Relaxed structures from a DFT study of the aqueous cleavage of the Si-O bond of Si(OH)3-OSi(OH)3 (a cluster model of SiO2) by H2O2 (keeping its O-O bond); 3 further explicit waters

They can include metastable forms and fragments. Learned potentials proposed many of the starting structures.

The reactants' complex (14 H, 12 O and 2 Si atoms, singlet), relaxed in B3LYP-D4 in a continuum of water:
28
pbc="F F F"
O -0.378 -2.921 1.808
Si -0.341 -1.567 0.893
O -1.744 -1.439 0.078
O 0.94 -1.723 -0.112
O -0.094 -0.269 1.837
Si 0.174 1.282 2.213
O 1.598 1.825 1.667
O 0.26 1.503 3.828
O -1.113 2.083 1.556
O 2.889 0.033 -0.852
O 2.2 1.297 -0.866
O 0.415 -2.006 -2.728
O -2.066 1.087 -0.828
O 0.164 0.804 -2.459
H -1.058 -3.002 2.494
H -1.965 -0.554 -0.311
H 0.749 -1.931 -1.064
H 1.821 1.661 0.71
H -0.514 1.295 4.372
H -1.161 3.046 1.664
H 2.226 -0.584 -0.447
H 1.42 1.141 -1.495
H 1.136 -2.332 -3.291
H -0.364 -2.526 -2.981
H -2.918 1.44 -1.124
H -1.828 1.581 -0.009
H -0.654 0.938 -1.929
H 0.206 -0.162 -2.624

The products' complex (14 H, 12 O and 2 Si atoms, singlet), relaxed in B3LYP-D4 in a continuum of water:
28
pbc="F F F"
O -2.328 -1.915 2.481
Si -1.273 -1.27 1.42
O -0.389 -0.153 2.27
O -2.011 -0.431 0.224
O -0.362 -2.459 0.805
Si 0.521 1.875 -1.269
O -0.28 1.471 -2.612
O 1.61 0.747 -0.861
O 1.283 3.303 -1.432
O -0.141 2.39 1.18
O -0.699 1.989 -0.101
O 2.366 0.153 1.574
O 1.016 -1.899 -1.432
O -1.383 -0.96 -2.505
H -2.695 -2.798 2.322
H -0.411 -0.18 3.24
H -1.761 0.514 0.119
H -0.722 0.571 -2.644
H 1.366 -0.987 -1.299
H 0.77 4.096 -1.651
H -0.221 1.549 1.695
H 0.173 -2.295 -0.019
H 2.737 0.884 2.092
H 1.48 -0.008 1.96
H -0.561 -1.466 -2.326
H 1.77 -2.448 -1.695
H 1.939 0.615 0.08
H -1.792 -0.888 -1.617

An intermediate (14 H, 12 O and 2 Si atoms, singlet), relaxed in B3LYP-D4 in a continuum of water:
28
pbc="F F F"
O 1.38 -1.826 1.816
Si 1.346 -1.314 0.244
O 1.732 -2.585 -0.707
O 2.464 -0.13 0.144
O -0.13 -0.752 -0.108
Si -0.981 -0.028 -1.344
O -0.471 1.492 -1.884
O -2.249 -0.906 -1.999
O -2.01 0.759 -0.117
O 0.081 -0.681 -2.656
O 0.012 -2.124 -2.796
O -0.75 1.791 1.751
O 0.054 0.012 3.443
O 1.248 2.344 0.113
H 1.022 -2.706 2.012
H 1.179 -2.632 -1.522
H 2.141 0.802 0.152
H 0.055 1.471 -2.698
H -3.056 -0.926 -1.465
H -2.636 1.41 -0.467
H 0.529 -0.693 2.944
H -0.951 -2.297 -2.743
H -1.334 1.328 0.973
H -0.455 1.075 2.419
H -0.687 -0.438 3.879
H 0.689 2.244 -0.696
H 1.704 3.196 0.036
H 0.075 2.113 1.278

An intermediate (14 H, 12 O and 2 Si atoms, singlet), relaxed in B3LYP-D4 in a continuum of water:
28
pbc="F F F"
O 0.658 -2.431 -0.411
Si -0.763 -1.768 -0.813
O -1.939 -2.527 0.024
O -1.072 -1.903 -2.406
O -0.781 -0.154 -0.364
Si 0.16 1.341 -1.071
O -1.313 2.11 -1.065
O 0.609 0.307 -2.297
O 1.069 1.298 0.336
O 0.91 2.796 -1.733
O 2.342 2.616 -1.915
O -0.401 -1.015 3.414
O -2.025 0.322 1.755
O 1.681 -0.998 1.616
H 1.139 -2.016 0.353
H -2.867 -2.306 -0.149
H -0.558 -1.262 -2.931
H -1.289 3.041 -1.332
H 1.205 0.683 -2.962
H 1.71 2.019 0.426
H -1.319 0.079 0.513
H 2.449 2.817 -2.861
H -0.702 -1.928 3.537
H 0.397 -1.081 2.836
H -1.473 -0.145 2.444
H -1.997 1.264 1.985
H 2.612 -1.05 1.88
H 1.557 -0.109 1.192
